Relaxed structures: amorphous SiO2/HfO2 with an oxide layer of 75% In and 25% Zr

Each slab has the added oxide between SiO2 below and HfO2 above. Learned potentials melted, quenched and relaxed it. DFT then relaxed only its middle, for up to 12 steps.

A slab (Hf24In6O109Si24Zr2), relaxed in r2SCAN:
165
Lattice="10.5 0 0 0 10.5 0 0 0 29" pbc="T T F"
O 8.038 7.598 5.267
O 9.515 9.741 5.29
O 1.297 8.131 5.353
O 1.598 0.231 5.517
O 1.614 5.299 5.47
O 8.597 4.931 5.653
O 6.602 9.758 5.746
O 2.584 2.646 5.767
Si 8.099 9.102 5.897
Si 0.568 9.525 5.85
O 4.185 0.449 6.228
Si 8.619 6.443 6.231
Si 1.216 6.733 6.193
Si 2.69 1.112 6.35
O 0.085 3.268 6.265
Si 1.607 3.85 6.275
O 10.165 6.702 6.633
Si 9.147 3.828 6.728
O 7.977 2.748 6.894
Si 5.559 10.349 6.886
O 2.138 6.81 7.528
O 8.351 9.051 7.509
O 0.426 9.484 7.477
O 6.371 1.012 7.633
O 7.773 6.522 7.604
O 2.039 4.202 7.793
O 2.243 1.185 7.919
O 9.152 0.88 8.094
Si 7.746 1.691 8.09
O 5.19 9.317 8.118
O 9.245 4.48 8.237
Si 9.56 9.828 8.264
Si 2.451 5.575 8.541
Si 8.066 5.465 8.784
O 4.051 5.562 8.787
O 6.657 4.666 8.864
Si 2.453 1.339 9.482
O 7.511 2.206 9.609
Si 5.366 5.173 9.668
O 9.703 9.234 9.74
Si 5.037 9.915 9.67
O 3.716 0.367 9.804
O 2.93 2.833 9.827
O 1.768 5.909 10.001
O 6.45 0.008 10.304
O 0.97 1.188 10.269
O 8.583 5.766 10.285
O 5.97 6.511 10.35
O 9.677 3.35 10.726
O 4.662 8.739 10.664
O 4.962 4.046 10.787
Si 7.351 1.237 10.897
Si 10.335 1.988 11.216
Si 3.633 3.255 11.216
O 9.011 0.916 11.351
Si 5.15 7.412 11.392
Si 8.902 4.662 11.451
Si 2.37 5.929 11.517
O 3.798 6.583 11.608
In 10.276 9.538 11.6
O 2.576 4.328 11.894
O 3.67 1.948 12.138
O 6.63 1.845 12.181
O 7.513 4.236 12.2
O 9.958 5.187 12.479
O 0.581 2.182 12.652
O 1.507 9.95 12.723
O 1.613 6.449 12.828
O 5.88 7.641 12.779
O 9.752 8.192 12.996
Si 6.821 3.139 13.222
In 0.953 4.233 13.426
Zr 2.44 1.266 13.509
O 5.411 3.631 13.878
In 1.669 8.179 13.971
O 7.871 2.624 14.331
O 2.553 3.151 14.475
Si 9.216 7.962 14.508
Hf 5.755 7.306 14.714
O 3.672 8.12 14.693
O 7.783 7.292 14.753
O 3.601 0.554 14.861
O 10.371 4.475 15.121
O 9.18 9.516 15.134
O 0.007 7.17 15.221
Hf 4.257 3.784 15.607
O 1.3 9.586 15.58
O 10.481 1.438 15.788
In 9.048 3.084 15.848
O 5.491 5.618 15.861
Si 10.355 10.297 15.905
O 5.737 8.851 15.955
Hf 3.802 9.59 16.156
O 5.398 2.459 16.43
O 2.583 5.532 16.43
Hf 0.619 5.641 16.548
O 2.936 8.122 17.349
O 2.906 3.063 17.376
O 10.35 3.915 17.517
O 10.157 10.102 17.518
In 1.153 2.045 17.63
O 7.69 3.545 17.556
O 2.373 0.192 17.662
O 7.642 0.256 17.686
O 8.057 7.001 17.678
Hf 6.66 5.51 17.838
In 6.651 8.812 17.849
O 5.001 10.299 17.94
Hf 6.357 1.755 18.004
O 0.434 7.077 17.977
Zr 3.567 6.374 18.114
O 4.848 4.625 18.199
Hf 1.227 8.932 18.217
O 5.44 7.108 18.349
O 10.119 1.831 19.062
Hf 8.989 0.125 19.265
Hf 3.589 0.287 19.323
Hf 3.544 3.5 19.266
Hf 9.076 3.664 19.281
O 4.913 1.96 19.376
Hf 9.268 7.113 19.359
O 2.621 5.327 19.538
O 7.461 5.227 19.649
O 2.323 1.879 19.734
O 7.657 1.901 19.721
O 10.028 5.329 19.692
O 7.671 8.902 19.69
O 10.249 8.932 19.662
O 2.484 9.086 19.757
O 3.549 0.137 21.389
O 8.799 0.137 21.394
O 3.547 3.637 21.392
O 8.799 3.637 21.395
O 3.549 7.137 21.388
O 8.801 7.136 21.394
O 1.02 0.137 21.582
O 6.271 0.137 21.586
O 1.019 3.638 21.586
O 6.269 3.635 21.585
O 1.02 7.138 21.585
O 6.273 7.136 21.585
Hf 2.135 1.888 21.873
Hf 7.387 1.887 21.878
Hf 2.134 5.388 21.872
Hf 7.386 5.385 21.876
Hf 2.136 8.887 21.87
Hf 7.387 8.886 21.875
Hf 4.799 0.135 22.975
Hf 10.052 0.136 22.977
Hf 4.798 3.635 22.976
Hf 10.049 3.636 22.98
Hf 4.799 7.136 22.973
Hf 10.05 7.137 22.978
O 3.504 1.889 23.348
O 3.503 5.391 23.347
O 3.505 8.89 23.345
O 0.697 1.885 23.399
O 5.946 1.886 23.403
O 8.755 1.889 23.353
O 0.696 5.387 23.401
O 5.944 5.385 23.398
O 8.754 5.388 23.352
O 0.698 8.887 23.398
O 5.946 8.885 23.398
O 8.755 8.889 23.351

A slab (Hf24In6O109Si24Zr2), relaxed in r2SCAN:
165
Lattice="10.5 0 0 0 10.5 0 0 0 29" pbc="T T F"
O 6.117 7.909 5.25
O 3.55 8.438 5.188
O 8.722 7.001 5.421
O 0.806 8.001 5.383
O 2.307 5.9 5.629
O 5.354 0.035 5.847
Si 2.321 7.546 5.81
O 6.654 5.325 5.89
Si 4.986 8.916 5.875
Si 7.18 6.887 5.98
O 6.625 2.439 6.252
Si 10.06 7.42 6.287
O 7.717 10.283 6.716
Si 6.469 0.862 6.772
O 0.992 3.598 6.823
Si 6.401 3.985 6.833
Si 1.484 5.181 6.878
O 0.138 6.085 7.047
O 9.618 8.591 7.338
O 4.889 4.062 7.402
O 2.421 7.739 7.425
O 7.299 7.582 7.466
O 4.834 8.659 7.481
Si 8.091 9.01 7.703
O 7.447 4.266 8.032
O 2.571 5.163 8.104
Si 1.266 2.675 8.158
O 0.709 1.144 8.271
O 2.889 2.609 8.349
Si 3.432 8.661 8.275
O 2.777 10.134 8.268
O 6.251 1.048 8.397
Si 3.678 4.028 8.469
Si 1.566 0.142 9.199
O 7.686 9.46 9.194
O 0.717 3.394 9.522
Si 7.497 4.649 9.599
Si 6.904 0.291 9.704
O 3.703 8.119 9.724
O 8.936 5.288 9.819
O 4.129 4.299 10.021
O 0.689 9.578 10.018
O 6.31 5.666 10.061
O 2.287 0.986 10.351
O 10.136 7.383 10.447
O 5.604 0.021 10.629
O 8.011 0.985 10.638
O 7.359 3.38 10.569
Si 5.061 5.239 11.002
Si 0.532 3.521 11.123
Si 9.616 6.007 11.085
Si 0.51 8.481 11.204
Si 3.475 7.893 11.287
Si 8.15 2.34 11.537
O 0.391 5.065 11.53
O 9.755 2.664 11.594
O 4.273 6.54 11.582
O 1.918 7.781 11.617
Si 2.275 1.305 11.894
O 1.855 2.909 11.991
Si 4.885 0.011 12.051
O 3.931 9.22 12.092
O 3.914 1.372 12.237
O 8.638 6.264 12.315
O 5.449 4.48 12.387
O 10.353 8.842 12.652
O 1.552 0.333 12.869
O 7.504 2.251 12.972
In 3.901 3.334 13.263
O 5.866 10.462 13.299
O 5.8 7.826 13.704
In 8.851 7.633 13.786
O 3.665 5.144 14.119
Si 6.125 9.262 14.37
Hf 1.106 9.48 14.361
Zr 5.594 5.987 14.473
O 7.74 9.271 14.591
O 4.799 2.25 14.798
In 6.979 2.453 14.917
O 7.685 6.31 14.933
O 2.299 7.958 14.916
O 2.086 3.102 15.211
O 9.135 3.578 15.227
O 10.475 0.462 15.274
O 10.061 8.426 15.316
O 2.713 10.414 15.412
O 5.23 9.516 15.689
O 6.28 4.344 15.761
In 0.193 2.448 15.932
In 2.912 5.021 15.991
O 4.534 6.679 15.991
Hf 3.37 1.622 16.058
O 7.311 0.882 16.183
Hf 8.873 10.017 16.187
Hf 8.294 5.008 16.299
Hf 3.511 8.531 16.351
O 1.83 1.872 17.522
O 3.797 3.87 17.536
O 9.748 5.857 17.464
O 2.124 6.198 17.464
O 9.717 1.466 17.562
O 1.981 9.031 17.647
O 7.645 9.166 17.628
O 4.243 0.943 17.715
O 7.75 3.41 17.656
O 10.044 9.253 17.834
In 6.014 10.428 17.785
O 7.072 6.086 17.865
Hf 0.566 7.448 18.071
O 5.062 8.366 18.067
Zr 5.845 4.1 18.193
Hf 0.873 0.274 18.368
Si 6.003 7.164 18.61
O 4.933 5.954 19.027
Hf 3.217 2.302 19.244
Hf 8.686 2.244 19.267
Hf 2.953 5.707 19.337
O 5.119 2.745 19.362
Hf 8.712 5.527 19.425
Hf 8.625 9.282 19.431
O 9.763 3.882 19.541
O 9.611 7.423 19.536
O 7.229 0.513 19.571
O 1.73 7.204 19.744
O 9.844 0.443 19.765
O 2.104 0.674 19.834
O 2.163 3.972 19.785
O 6.986 7.645 19.82
O 7.159 4.21 19.885
O 3.135 2.267 21.491
O 8.384 2.264 21.489
O 3.136 5.755 21.489
O 8.384 5.761 21.489
O 3.138 9.256 21.485
O 8.39 9.258 21.489
O 0.605 2.259 21.68
O 5.855 2.261 21.683
O 0.606 5.758 21.68
O 5.856 5.759 21.686
O 0.61 9.259 21.687
O 5.861 9.257 21.677
Hf 1.722 0.511 21.97
Hf 6.973 0.511 21.965
Hf 1.725 4.01 21.972
Hf 6.974 4.01 21.971
Hf 1.725 7.508 21.967
Hf 6.977 7.508 21.971
Hf 4.387 2.259 23.076
Hf 9.636 2.259 23.074
Hf 4.387 5.757 23.077
Hf 9.638 5.758 23.075
Hf 4.39 9.256 23.069
Hf 9.637 9.258 23.076
O 3.09 0.511 23.441
O 8.338 0.513 23.442
O 3.091 4.016 23.45
O 8.342 4.016 23.447
O 3.094 7.509 23.439
O 8.344 7.511 23.446
O 0.281 0.511 23.499
O 5.532 0.506 23.49
O 0.285 4.007 23.497
O 5.536 4.006 23.501
O 0.287 7.506 23.497
O 5.537 7.511 23.498

A slab (Hf24In6O109Si24Zr2), relaxed in r2SCAN:
165
Lattice="10.5 0 0 0 10.5 0 0 0 29" pbc="T T F"
O 10.174 3.996 5.194
O 0.719 6.55 5.262
O 10.313 9.225 5.355
O 7.575 3.194 5.496
O 9.475 1.37 5.585
O 2.319 4.42 5.573
O 6.128 1.006 5.672
O 4.923 3.544 5.847
Si 0.816 5 5.827
Si 9.132 2.937 5.903
Si 0.765 8.012 5.966
O 2.261 8.677 6.026
O 4.152 6.164 6.115
Si 10.264 0.127 6.239
Si 6.217 2.586 6.173
O 5.412 8.695 6.249
Si 3.755 4.588 6.346
O 3.888 0.28 6.426
O 1.303 0.606 6.455
Si 5.433 10.312 6.566
Si 2.505 10.096 6.828
Si 4.936 7.294 6.991
O 0.504 5.069 7.425
O 6.242 6.45 7.439
O 9.269 3.171 7.507
O 0.287 7.834 7.51
O 9.679 10.195 7.702
O 6.409 2.52 7.798
O 3.454 4.271 7.909
O 8.171 8.088 7.86
O 6.099 10.469 8.049
Si 9.75 4.507 8.292
O 4.032 7.667 8.296
Si 9.619 8.668 8.26
O 8.523 5.543 8.418
Si 7.463 6.754 8.431
O 2.544 9.824 8.42
Si 6.594 1.3 8.86
Si 3.279 8.689 9.315
O 8.103 1.19 9.446
Si 3.706 4.301 9.474
O 10.374 4.219 9.734
O 5.255 4.735 9.704
O 6.8 6.885 9.874
O 9.6 8.614 9.902
O 3.537 2.805 10.057
O 5.67 1.394 10.169
O 2.736 5.27 10.301
O 2.368 7.762 10.261
O 4.13 9.52 10.447
Si 5.881 5.854 10.688
Si 8.691 1.38 10.951
O 10.162 2.091 11.104
Si 4.598 2.154 11.073
Si 2.994 6.577 11.225
Si 0.096 3.747 11.258
O 4.65 6.675 11.358
Si 9.02 8.822 11.456
O 7.723 2.442 11.664
O 6.88 5.091 11.719
O 8.973 10.468 11.657
O 7.525 8.35 11.818
O 1.547 3.468 11.894
Si 3.521 9.98 11.876
O 3.744 1.112 11.996
O 1.86 10.016 11.99
O 5.286 3.133 12.137
O 9.684 4.636 12.218
In 1.431 1.516 12.392
Si 6.837 3.586 12.37
O 9.997 8.114 12.53
O 2.305 6.717 12.644
O 4.071 9.22 13.161
In 1.315 8.399 13.395
In 6.743 7.529 13.474
O 7.278 3.624 13.896
In 9.892 5.711 13.9
O 5.549 5.995 14.167
O 0.871 1.736 14.35
O 8.194 6.465 14.716
O 0.763 6.938 14.842
O 6.235 8.885 14.922
O 2.208 4.126 14.985
O 1.962 9.777 14.969
Si 0.98 3.099 15.234
Hf 6.769 4.979 15.19
Hf 3.995 9.292 15.212
O 10.143 4.058 15.37
O 9.299 10.478 15.636
Hf 2.21 5.925 15.822
O 3.652 7.372 15.788
O 4.907 0.29 16.021
Zr 7.4 9.999 16.149
Hf 0.623 0.208 16.311
O 5.592 3.936 16.323
O 1.007 2.398 16.72
O 0.757 5.832 17.289
O 0.625 8.879 17.287
O 6.849 0.853 17.48
O 3.278 5.436 17.547
O 8.376 8.789 17.477
O 3.317 9.33 17.543
O 8.9 2.296 17.588
O 8.647 5.503 17.576
Hf 9.974 3.857 17.657
In 4.439 7.373 17.829
O 3.792 2.122 17.887
Zr 9.861 7.373 17.889
Hf 4.71 3.991 18.044
O 5.857 8.907 17.961
Hf 4.786 0.29 18.089
O 1.107 0.525 18.429
O 5.776 5.909 18.37
Hf 7.632 1.929 19.112
O 6.333 3.539 19.118
O 0.918 3.712 19.054
Hf 1.919 9.166 19.051
Hf 2.206 2.112 19.171
Hf 7.459 5.37 19.238
In 1.935 5.634 19.254
Hf 7.39 9.288 19.27
O 0.636 7.479 19.416
O 8.372 7.304 19.592
O 3.277 7.444 19.576
O 8.729 0.246 19.683
O 3.3 0.275 19.698
O 6.098 0.385 19.68
O 8.788 3.829 19.655
O 3.419 3.853 19.731
O 2.22 2.074 21.322
O 7.471 2.076 21.327
O 2.212 5.56 21.325
O 7.462 5.56 21.327
O 2.219 9.064 21.324
O 7.471 9.064 21.325
O 4.745 2.069 21.519
O 9.995 2.066 21.517
O 4.738 5.568 21.526
O 9.988 5.562 21.521
O 4.741 9.065 21.52
O 9.995 9.061 21.513
Hf 3.63 0.319 21.808
Hf 8.881 0.313 21.807
Hf 3.624 3.817 21.812
Hf 8.871 3.813 21.812
Hf 3.624 7.315 21.812
Hf 8.876 7.311 21.809
Hf 0.962 2.065 22.904
Hf 6.213 2.068 22.909
Hf 0.957 5.561 22.909
Hf 6.208 5.566 22.912
Hf 0.961 9.061 22.904
Hf 6.211 9.065 22.906
O 2.253 0.317 23.273
O 5.064 0.317 23.335
O 7.504 0.318 23.273
O 10.314 0.311 23.332
O 2.248 3.814 23.283
O 5.057 3.817 23.341
O 7.498 3.817 23.288
O 10.307 3.812 23.338
O 2.249 7.313 23.279
O 5.06 7.32 23.342
O 7.501 7.313 23.278
O 10.31 7.314 23.337

A slab (Hf24In6O109Si24Zr2), relaxed in r2SCAN:
165
Lattice="10.5 0 0 0 10.5 0 0 0 29" pbc="T T F"
O 3.506 0.895 5.141
O 6.03 0.002 5.268
O 0.724 1.404 5.292
O 8.492 1.073 5.369
O 3.828 8.836 5.58
Si 4.524 10.298 5.804
Si 2.151 1.126 6.024
Si 9.848 1.529 6.149
O 1.508 7.546 6.142
Si 7.138 0.727 6.214
O 7.426 4.479 6.197
O 4.62 3.964 6.253
O 1.972 4.996 6.35
O 9.909 5.659 6.432
O 9.697 3.078 6.555
Si 2.565 8.672 6.624
O 1.912 10.171 6.746
O 6.497 2.115 6.785
Si 0.924 6.165 6.816
O 2.488 2.455 6.92
Si 6.124 3.7 6.856
Si 3.104 3.962 6.921
Si 8.919 4.444 6.903
O 4.598 0.019 7.442
O 7.571 10.186 7.398
O 9.974 0.565 7.462
O 3.237 8.404 8.099
Si 8.942 10.105 8.28
O 6.092 4.233 8.4
O 3.309 4.565 8.386
O 0.801 6.593 8.385
O 8.658 4.427 8.522
O 9.435 8.549 8.514
Si 4.135 9.627 8.727
Si 0.004 7.608 9.348
Si 7.315 4.508 9.431
O 5.565 9.35 9.458
O 3.254 0.014 9.733
O 8.261 10.393 9.742
Si 2.788 4.147 9.876
O 2.924 2.566 10.144
O 7.057 5.957 10.15
O 1.123 8.455 10.185
O 1.27 4.596 10.287
O 9.874 6.529 10.427
Si 6.791 9.957 10.366
O 7.455 3.268 10.453
O 3.795 5.028 10.766
Si 2.977 1.115 10.894
O 6.334 0.904 11.002
Si 0.431 5.585 11.263
O 7.047 8.557 11.25
O 1.53 0.741 11.53
Si 6.958 6.932 11.463
Si 6.681 2.416 11.602
Si 1.535 8.209 11.758
O 1.411 6.621 12.031
O 4.013 1.122 12.1
O 5.569 3.603 12.083
Si 4.671 4.951 12.084
O 5.434 6.491 12.135
O 3.027 8.463 12.368
O 10.302 4.801 12.523
O 7.924 6.474 12.642
O 0.446 9.091 12.579
Si 0.804 0.165 12.853
O 7.569 2.124 12.879
O 10.07 1.108 13.15
O 3.765 5.187 13.396
Zr 4.181 7.607 13.793
In 3.868 0.55 14.023
Si 0.022 4.91 14.127
O 1.787 0.023 14.197
O 5.019 9.285 14.22
Hf 8.756 1.865 14.402
In 7.295 5.783 14.418
O 9.983 3.464 14.642
O 3.84 2.48 14.709
O 1.482 4.8 14.871
O 9.562 6.007 14.906
O 7.331 3.811 15.011
O 5.414 6.105 15.152
Zr 3.637 4.241 15.257
O 9.358 10.482 15.355
O 6.917 1.139 15.518
O 3.202 7.608 15.636
O 7.49 7.534 15.673
In 7.508 9.668 15.932
Hf 0.73 10.44 16.134
O 1.142 1.755 16.167
Hf 0.496 3.537 16.538
Hf 6.911 2.822 16.596
O 8.984 2.549 16.68
O 5.066 3.682 16.83
O 2.832 10.088 16.85
Hf 9.121 6.802 16.878
Si 2.673 8.454 16.924
O 2.507 3.837 17.036
Hf 5.737 6.978 17.044
O 1.017 8.325 17.072
O 0.081 5.435 17.325
O 6.049 8.96 17.297
O 7.414 5.663 17.395
O 8.742 8.7 17.564
O 4.181 5.812 17.958
O 0.129 0.069 18.097
O 3.585 8.183 18.282
O 7.559 0.562 18.485
Hf 3.863 3.732 18.451
In 9.377 1.657 18.552
O 0.236 3.222 18.627
O 7.133 3.179 18.709
O 4.329 1.806 18.953
O 9.436 6.879 18.99
In 3.533 10.359 19.024
O 6.332 7.143 19.143
Hf 0.141 8.761 19.1
Hf 7.228 9.021 19.062
Hf 0.222 5.253 19.329
Hf 7.153 5.218 19.419
O 1.448 7.042 19.479
Hf 3.322 6.576 19.631
O 2.341 4.698 19.747
In 6.269 1.555 19.778
O 5.485 9.916 19.924
O 5.291 4.545 19.968
O 8.926 4.549 20.042
O 8.96 9.434 20.043
O 1.849 9.637 19.951
O 0.163 0.598 21.602
O 3.658 0.596 21.607
O 7.162 0.597 21.608
O 0.164 5.847 21.599
O 3.649 5.848 21.599
O 7.154 5.846 21.595
O 0.164 3.32 21.801
O 3.661 3.32 21.799
O 7.165 3.321 21.796
O 0.157 8.572 21.794
O 3.657 8.571 21.8
O 7.158 8.571 21.791
Hf 1.912 4.438 22.087
Hf 5.411 4.437 22.081
Hf 8.915 4.435 22.083
Hf 1.907 9.688 22.087
Hf 5.409 9.688 22.09
Hf 8.909 9.688 22.087
Hf 0.163 1.849 23.19
Hf 3.662 1.851 23.19
Hf 7.164 1.854 23.19
Hf 0.157 7.102 23.184
Hf 3.655 7.099 23.184
Hf 7.156 7.101 23.179
O 5.404 5.808 23.549
O 1.91 0.557 23.562
O 5.412 0.558 23.563
O 8.916 0.558 23.56
O 1.914 3 23.617
O 5.415 3 23.61
O 8.912 3.001 23.617
O 1.908 5.808 23.561
O 8.908 5.81 23.55
O 5.409 8.248 23.612
O 1.904 8.251 23.614
O 8.905 8.25 23.611

A slab (Hf24In6O109Si24Zr2), relaxed in r2SCAN:
165
Lattice="10.5 0 0 0 10.5 0 0 0 29" pbc="T T F"
O 3.889 1.062 5.338
O 4.682 3.587 5.253
O 5.248 6.187 5.331
O 7.399 4.626 5.365
O 4.439 8.883 5.427
O 2.062 2.992 5.69
Si 5.783 4.693 5.749
O 0.279 1.008 5.77
O 9.86 3.636 5.941
Si 3.622 2.554 5.976
O 8.658 9.953 6.026
O 9.553 6.292 6.099
Si 5.192 7.603 6.125
Si 4.602 10.347 6.135
O 6.201 0.14 6.302
Si 0.587 2.57 6.262
Si 8.778 4.847 6.266
O 6.732 8.081 6.402
O 0.325 8.695 6.537
Si 10.162 10.208 6.567
Si 7.301 9.563 6.805
Si 10.303 7.266 7.191
O 5.727 4.439 7.341
O 4.367 7.405 7.496
O 3.867 2.398 7.596
O 4.069 10.345 7.68
O 8.222 4.952 7.812
O 1.017 6.368 7.807
O 0.714 2.523 7.878
O 10.142 0.188 8.121
O 9.318 7.638 8.435
O 7.586 9.566 8.408
Si 6.739 4.906 8.499
Si 4.22 1.172 8.622
Si 10.347 1.604 8.889
Si 4.479 6.776 8.969
O 5.818 1.382 9.134
O 8.731 2.017 9.078
O 5.941 6.133 9.148
O 3.18 5.852 9.244
Si 1.577 6.104 9.291
Si 8.419 8.546 9.46
O 6.835 3.74 9.591
Si 7.193 2.159 9.745
O 3.177 1.047 9.811
O 0.909 4.831 10.059
O 0.68 1.613 10.215
O 1.167 7.38 10.222
O 4.488 7.96 10.153
O 7.733 7.397 10.428
O 9.121 9.57 10.542
O 7.416 1.855 11.315
Si 3.597 1.169 11.365
O 9.188 5.401 11.43
O 4.483 2.481 11.528
Si 0.192 4.885 11.514
Si 4.205 8.604 11.618
Si 7.818 6.314 11.71
O 4.264 10.231 11.697
Si 0.712 1.835 11.777
Si 1.269 7.589 11.832
O 6.707 5.157 12.004
O 0.306 3.382 12.141
O 2.737 8.148 12.095
Si 9.571 9.793 12.105
O 2.227 1.454 12.266
O 10.233 0.758 12.414
O 0.165 8.603 12.385
O 1.022 6.022 12.452
In 7.36 3.293 12.713
O 5.22 8.16 12.848
In 4.192 3.779 13.016
O 7.942 7.25 12.995
O 8.39 9.836 13.173
O 3.903 5.715 13.299
Hf 6.913 8.768 13.837
O 5.673 2.641 13.983
O 2.402 3.577 14.09
O 8.575 3.75 14.278
O 5.873 10.424 14.466
In 1.875 5.498 14.637
O 2.377 7.551 14.608
Zr 4.47 6.976 14.718
O 1.677 10.367 14.722
In 2.019 1.788 14.896
Si 5.603 1.393 15.077
O 6.472 7.439 15.361
O 4.047 1.421 15.784
O 0.186 5.544 15.829
Zr 9.469 3.882 15.939
Hf 2.346 9.025 15.927
O 3.68 5.622 15.963
O 0.42 2.424 16.105
O 6.71 1.775 16.17
O 4.117 8.209 16.465
In 7.236 6.901 17.295
O 1.639 7.88 17.442
O 8.799 5.346 17.537
O 9.066 7.978 17.47
O 8.719 2.838 17.57
O 2.081 10.436 17.568
O 5.494 0.057 17.82
Hf 3.557 6.519 17.799
O 8.868 0.261 17.863
Hf 3.804 1.27 17.896
O 1.827 5.429 17.896
O 5.502 5.83 17.879
Hf 0.039 6.622 17.905
In 0.201 1.443 17.984
Hf 7.155 1.475 18.077
O 2.316 2.535 18.306
O 5.097 2.708 18.286
O 6.999 8.199 18.956
O 3.691 8.106 19.197
Hf 8.871 9.255 19.16
Hf 1.732 4.096 19.345
Hf 8.814 4.092 19.272
Hf 5.601 4.346 19.316
Hf 1.843 9.233 19.268
Hf 5.398 9.311 19.345
O 0.033 2.97 19.43
O 0.142 8.099 19.436
O 7.187 2.921 19.552
O 0.285 0.112 19.693
O 3.642 0.198 19.73
O 3.671 5.16 19.668
O 0.024 5.465 19.683
O 7.146 0.11 19.792
O 7.256 5.445 19.808
O 1.912 4.241 21.404
O 5.411 4.241 21.403
O 8.906 4.243 21.406
O 1.922 9.491 21.4
O 5.423 9.491 21.404
O 8.917 9.493 21.401
O 1.914 1.52 21.594
O 5.416 1.519 21.601
O 8.915 1.523 21.597
O 1.916 6.77 21.598
O 5.418 6.77 21.6
O 8.917 6.771 21.599
Hf 0.164 0.408 21.879
Hf 3.665 0.406 21.884
Hf 7.166 0.406 21.887
Hf 0.164 5.657 21.886
Hf 3.665 5.657 21.884
Hf 7.165 5.656 21.888
Hf 1.912 2.992 22.987
Hf 5.412 2.994 22.989
Hf 8.912 2.993 22.991
Hf 1.919 8.245 22.986
Hf 5.42 8.244 22.99
Hf 8.919 8.244 22.987
O 0.164 1.845 23.411
O 3.66 1.849 23.409
O 7.163 1.846 23.415
O 0.157 4.288 23.36
O 3.661 4.291 23.361
O 7.155 4.288 23.364
O 0.169 7.098 23.414
O 3.667 7.1 23.409
O 7.169 7.096 23.415
O 0.168 9.54 23.353
O 3.67 9.542 23.361
O 7.171 9.54 23.363

A slab (Hf24In6O109Si24Zr2), relaxed in r2SCAN:
165
Lattice="10.5 0 0 0 10.5 0 0 0 29" pbc="T T F"
O 6.337 0.711 5.231
O 6.951 3.549 5.162
O 4.456 2.57 5.532
O 8.089 6.135 5.487
O 9.718 8.455 5.544
Si 6.037 2.273 5.673
O 7.079 8.586 5.714
O 1.895 8.942 5.696
O 0.237 0.528 5.839
Si 7.242 4.876 6.134
Si 8.378 7.651 6.079
Si 0.393 9.435 6.138
O 2.039 2.406 6.169
O 3.613 6.975 6.223
O 4.548 9.423 6.203
Si 6.135 9.835 6.153
O 5.799 5.492 6.528
Si 3.227 8.515 6.551
Si 0.662 1.818 6.745
O 9.952 2.892 6.66
Si 3.451 2.865 6.788
O 3.433 4.455 7.07
Si 4.321 5.8 7.094
O 6.229 2.314 7.271
O 8.01 4.345 7.479
O 8.595 7.397 7.667
O 6.647 10.227 7.65
O 0.296 9.447 7.751
Si 8.977 3.139 7.942
O 2.76 8.645 8.125
O 3.767 2.085 8.205
Si 6.831 1.205 8.271
O 0.946 1.65 8.355
O 8.358 1.677 8.373
O 4.397 6.359 8.59
Si 1.286 8.733 8.812
O 0.512 7.299 8.989
Si 9.356 7.304 9.088
O 9.933 3.569 9.201
Si 0.633 2.588 9.62
O 6.139 1.502 9.736
Si 3.452 2.724 9.689
O 2.013 3.463 9.817
O 8.757 5.997 9.794
O 4.699 3.849 10.002
O 7.343 3.801 10.026
O 9.075 8.576 10.031
Si 4.679 5.688 10.073
O 1.348 9.612 10.167
Si 6.185 2.872 10.625
O 6.166 5.956 10.613
Si 7.69 5.261 10.743
O 0.318 1.58 10.828
O 3.537 1.667 10.879
O 3.448 6.083 10.99
Si 0.72 0.078 11.335
Si 9.389 8.373 11.645
O 0.133 7.332 11.86
O 9.921 9.904 12.03
O 6.108 2.806 12.193
O 8.294 4.966 12.174
O 8 7.909 12.239
Zr 1.913 6.523 12.265
O 1.879 0.299 12.422
Si 3.178 1.26 12.437
O 4.44 0.391 12.894
O 2.855 2.52 13.373
O 1.989 4.985 13.445
O 2.573 7.913 13.382
In 7.341 3.853 13.626
O 6.392 9.524 14.015
O 6.42 5.69 14.086
In 7.458 7.586 14.149
O 8.611 2.286 14.235
In 8.077 0.273 14.325
Si 4.982 10.293 14.292
Si 2.454 3.749 14.406
O 9.125 8.891 14.589
Si 2.925 8.129 14.97
O 3.78 9.528 15.024
O 5.47 1.053 15.199
O 3.895 4.036 15.19
O 3.939 6.973 15.406
O 1.303 3.4 15.468
Hf 5.451 5.823 15.876
O 1.561 8.079 15.852
In 10.172 2.172 16.039
O 0.876 0.409 16.102
O 6.478 3.935 16.059
O 6.865 7.248 16.116
Hf 4.988 2.617 16.246
Hf 10.286 9.257 16.215
O 8.732 0.437 16.276
O 3.566 2.515 17.616
O 8.877 2.724 17.622
O 8.858 8.77 17.641
In 7.396 0.388 17.949
O 6.145 2.151 17.916
O 3.365 5.697 17.854
O 5.975 5.691 17.916
O 8.535 5.707 17.942
O 3.322 9.123 17.909
O 0.945 2.31 18.003
O 0.847 5.704 18.009
O 6.179 9.215 18.025
In 2.04 0.406 18.063
O 0.778 9.086 18.065
Hf 7.361 7.449 18.205
Hf 2.112 4.045 18.3
Hf 7.453 4.031 18.254
Hf 2.158 7.439 18.277
O 8.867 0.465 19.366
Hf 4.715 9.266 19.442
O 3.58 0.567 19.503
Hf 4.761 2.17 19.54
Zr 9.998 2.23 19.483
Hf 4.669 5.713 19.523
Hf 9.937 5.734 19.496
Hf 9.924 9.181 19.548
O 3.534 3.94 19.745
O 3.559 7.438 19.742
O 8.793 3.958 19.804
O 8.778 7.47 19.783
O 0.853 3.996 19.939
O 6.105 3.97 19.877
O 0.856 7.437 19.941
O 6.08 7.401 19.888
O 0.791 0.454 19.957
O 6.043 0.504 19.978
O 4.934 2.218 21.614
O 10.185 2.218 21.607
O 4.934 5.718 21.614
O 10.185 5.718 21.608
O 4.935 9.217 21.613
O 10.186 9.217 21.609
O 2.212 2.213 21.809
O 7.46 2.213 21.809
O 2.212 5.713 21.807
O 7.461 5.714 21.808
O 2.214 9.213 21.805
O 7.463 9.212 21.809
Hf 1.101 0.463 22.093
Hf 6.35 0.462 22.098
Hf 1.1 3.963 22.092
Hf 6.349 3.963 22.098
Hf 1.1 7.463 22.091
Hf 6.349 7.463 22.098
Hf 3.685 2.212 23.198
Hf 8.938 2.212 23.193
Hf 3.684 5.712 23.198
Hf 8.937 5.713 23.194
Hf 3.685 9.211 23.197
Hf 8.938 9.211 23.195
O 2.54 0.462 23.62
O 4.981 0.465 23.57
O 7.792 0.462 23.621
O 10.232 0.467 23.566
O 2.54 3.964 23.62
O 4.981 3.965 23.572
O 7.792 3.963 23.62
O 10.232 3.964 23.564
O 2.539 7.463 23.619
O 4.981 7.466 23.572
O 7.792 7.462 23.622
O 10.233 7.465 23.566
